Relaxed structures from a DFT study of gaseous MoHCl; name: chlorohydridomolybdenum

They can include metastable forms and fragments. An ion may have rearranged or come apart. Learned potentials proposed many of the starting structures.

The neutral form of MoHCl (1 Cl, 1 H and 1 Mo atoms, quintet), relaxed in ωB97X-D3(BJ):
3
pbc="F F F"
Mo -0.535 0.287 -0.412
H -0.764 -1.396 -0.228
Cl 1.299 1.108 0.64

The cation of MoHCl (1 Cl, 1 H and 1 Mo atoms, charge +1, sextet), relaxed in ωB97X-D3(BJ):
3
pbc="F F F"
Mo -0.892 1.592 0.323
H 0.761 -1.056 0.336
Cl 0.13 -0.535 -0.659

The anion of MoHCl (1 Cl, 1 H and 1 Mo atoms, charge -1, sextet), relaxed in ωB97X-D3(BJ):
3
pbc="F F F"
Mo -0.142 -0.143 -0.066
H -1.358 -1.394 -0.654
Cl 1.5 1.537 0.719
